Relaxed structures from a DFT study of Ru(EtCp)2 adsorbed on TiN(111), with a full layer of O in the places of the next N, and H on one O in three

They can include metastable forms and reference structures, such as a clean host or a free molecule. Learned potentials proposed many of the starting structures, and made any amorphous part.

A slab (C14H25N63O42RuTi84), relaxed in vdW-DF2 with the first 84 atoms held:
229
Lattice="14.0279 0 0 -7.014 12.1485 0 0 0 34.8432" pbc="T T F"
O 4.676 0 5.124
O 1.669 0.579 5.124
O 12.692 1.157 5.124
O 9.686 1.736 5.124
O 6.68 2.314 5.124
O 3.674 2.892 5.124
O 0.668 3.471 5.124
O -2.338 4.049 5.124
O 8.684 4.628 5.124
O 5.678 5.206 5.124
O 2.672 5.785 5.124
O -0.334 6.364 5.124
O -3.34 6.942 5.124
O 7.682 7.52 5.124
O 4.676 8.099 5.124
O 1.67 8.677 5.124
O -1.336 9.256 5.124
O -4.342 9.835 5.124
O 6.68 10.413 5.124
O 3.674 10.992 5.124
O 0.668 11.57 5.124
Ti 9.352 0 6.098
Ti 6.346 0.579 6.098
Ti 3.34 1.157 6.098
Ti 0.334 1.736 6.098
Ti 11.356 2.314 6.098
Ti 8.35 2.892 6.098
Ti 5.344 3.471 6.098
Ti 2.338 4.049 6.098
Ti -0.668 4.628 6.098
Ti 10.354 5.206 6.098
Ti 7.348 5.785 6.098
Ti 4.342 6.364 6.098
Ti 1.336 6.942 6.098
Ti -1.67 7.52 6.098
Ti -4.676 8.099 6.098
Ti 6.346 8.677 6.098
Ti 3.34 9.256 6.098
Ti 0.334 9.835 6.098
Ti -2.672 10.413 6.098
Ti -5.678 10.992 6.098
Ti 5.344 11.57 6.098
N 0 0 7.348
N 11.022 0.579 7.348
N 8.016 1.157 7.348
N 5.01 1.736 7.348
N 2.005 2.314 7.348
N -1.002 2.892 7.348
N 10.02 3.471 7.348
N 7.014 4.049 7.348
N 4.008 4.628 7.348
N 1.002 5.206 7.348
N -2.004 5.785 7.348
N 9.018 6.364 7.348
N 6.013 6.942 7.348
N 3.006 7.52 7.348
N 0 8.099 7.348
N -3.006 8.677 7.348
N 8.016 9.256 7.348
N 5.01 9.835 7.348
N 2.005 10.413 7.348
N -1.002 10.992 7.348
N -4.008 11.57 7.348
Ti 4.676 0 8.597
Ti 1.669 0.579 8.597
Ti 12.692 1.157 8.597
Ti 9.686 1.736 8.597
Ti 6.68 2.314 8.597
Ti 3.674 2.892 8.597
Ti 0.668 3.471 8.597
Ti -2.338 4.049 8.597
Ti 8.684 4.628 8.597
Ti 5.678 5.206 8.597
Ti 2.672 5.785 8.597
Ti -0.334 6.364 8.597
Ti -3.34 6.942 8.597
Ti 7.682 7.52 8.597
Ti 4.676 8.099 8.597
Ti 1.67 8.677 8.597
Ti -1.336 9.256 8.597
Ti -4.342 9.835 8.597
Ti 6.68 10.413 8.597
Ti 3.674 10.992 8.597
Ti 0.668 11.57 8.597
N 9.351 0.003 9.85
N 3.342 1.152 9.85
N 8.352 2.888 9.85
N 4.344 6.357 9.85
N -4.674 8.093 9.849
N 6.345 8.679 9.849
N 3.347 9.256 9.849
N 0.335 9.829 9.849
N -2.674 10.415 9.85
N -5.671 10.992 9.85
N 5.346 11.565 9.849
N 6.353 0.579 9.851
N 0.332 1.738 9.851
N 11.364 2.314 9.851
N 5.343 3.473 9.851
N 2.346 4.05 9.852
N -0.666 4.623 9.85
N 10.353 5.208 9.85
N 7.355 5.786 9.851
N 1.334 6.943 9.85
N -1.663 7.52 9.851
Ti 11.028 0.576 11.096
Ti 8.021 1.157 11.127
Ti 5.015 1.733 11.096
Ti 2.009 2.311 11.096
Ti -0.997 2.893 11.128
Ti 10.026 3.468 11.097
Ti 7.02 4.048 11.095
Ti 4.014 4.627 11.129
Ti 1.007 5.203 11.096
Ti -1.999 5.783 11.096
Ti 9.025 6.361 11.127
Ti 6.016 6.94 11.097
Ti 3.01 7.518 11.095
Ti 0.004 8.097 11.126
Ti -3 8.675 11.095
Ti 8.021 9.252 11.092
Ti 5.015 9.834 11.125
Ti 2.009 10.41 11.092
Ti -0.998 10.989 11.094
Ti -4.002 11.57 11.127
Ti -7.01 12.146 11.094
N 1.683 0.571 12.362
N 12.697 1.163 12.366
N 9.681 1.731 12.365
N 6.692 2.306 12.365
N 3.68 2.9 12.367
N 0.662 3.466 12.366
N -2.325 4.04 12.366
N 8.69 4.637 12.366
N 5.672 5.202 12.367
N 2.685 5.776 12.367
N -0.327 6.372 12.367
N -3.346 6.937 12.365
N 7.694 7.512 12.365
N 4.684 8.105 12.361
N 1.664 8.671 12.361
N -1.324 9.246 12.365
N -4.334 9.841 12.362
N 6.673 10.408 12.36
N 3.687 10.985 12.359
N 0.673 11.578 12.361
N -2.345 12.143 12.365
Ti 6.261 0.547 13.58
Ti 3.361 1.247 13.586
Ti 0.406 1.674 13.574
Ti 11.271 2.281 13.585
Ti 8.372 2.983 13.584
Ti 5.419 3.409 13.579
Ti 2.251 4.017 13.585
Ti -0.647 4.717 13.585
Ti 10.429 5.144 13.578
Ti 7.261 5.755 13.584
Ti 4.362 6.457 13.587
Ti 1.413 6.882 13.581
Ti -1.755 7.489 13.584
Ti -4.656 8.19 13.581
Ti 6.411 8.622 13.58
Ti 3.27 9.227 13.563
Ti 0.357 9.925 13.579
Ti -2.597 10.352 13.579
Ti -5.759 10.96 13.568
Ti 5.361 11.651 13.588
Ti 2.411 12.088 13.573
O 11.027 0.573 14.611
O 5.017 1.732 14.607
O 2.008 2.308 14.608
O 10.027 3.467 14.608
O 7.021 4.047 14.607
O 1.009 5.205 14.607
O -1.997 5.782 14.607
O 6.021 6.941 14.609
O 3.011 7.521 14.606
O -3 8.675 14.605
O 8.022 9.254 14.597
O 2.008 10.413 14.595
O -0.992 10.988 14.606
O -7.005 12.142 14.601
O 8.02 1.155 14.714
O -0.996 2.888 14.723
O 4.014 4.626 14.724
O 9.025 6.362 14.724
O 0.009 8.099 14.724
O 5.014 9.829 14.725
O -4.005 11.564 14.723
H 8.004 1.144 15.685
H -0.99 2.872 15.694
H 4.021 4.619 15.694
H 9.042 6.356 15.694
H 0.013 8.097 15.695
H 4.997 9.802 15.709
H -4.01 11.547 15.693
H 2.859 9.47 16.491
H 6.918 10.883 16.585
H 7.173 8.23 16.996
H 10.121 0.055 17.116
H 0.048 1.148 17.055
H 0.674 11.542 17.195
H 12.368 0.926 17.447
C 3.045 9.416 17.549
C 6.905 10.39 17.542
H 7.895 1.077 17.746
C 7.059 8.977 17.766
C -0.695 1.24 17.851
H 3.366 7.227 17.901
C 8.123 0.028 17.973
H -0.764 2.294 18.136
C 2.641 11.957 18.075
C 3.282 8.223 18.307
C 2.986 10.536 18.452
Ru 5.051 9.602 18.615
H 10.071 0.496 18.819
C 6.789 11.048 18.816
H 0.612 11.936 18.916
C 13.734 0.39 19.077
C 7.051 8.753 19.181
H 0.69 0.726 19.429
H 7.158 7.8 19.675
C 3.367 8.593 19.692
C 3.18 10.017 19.78
C 6.879 10.025 19.827
H 13.038 0.578 19.901
H 3.528 7.921 20.52
H 3.177 10.599 20.689
H 6.845 10.194 20.893
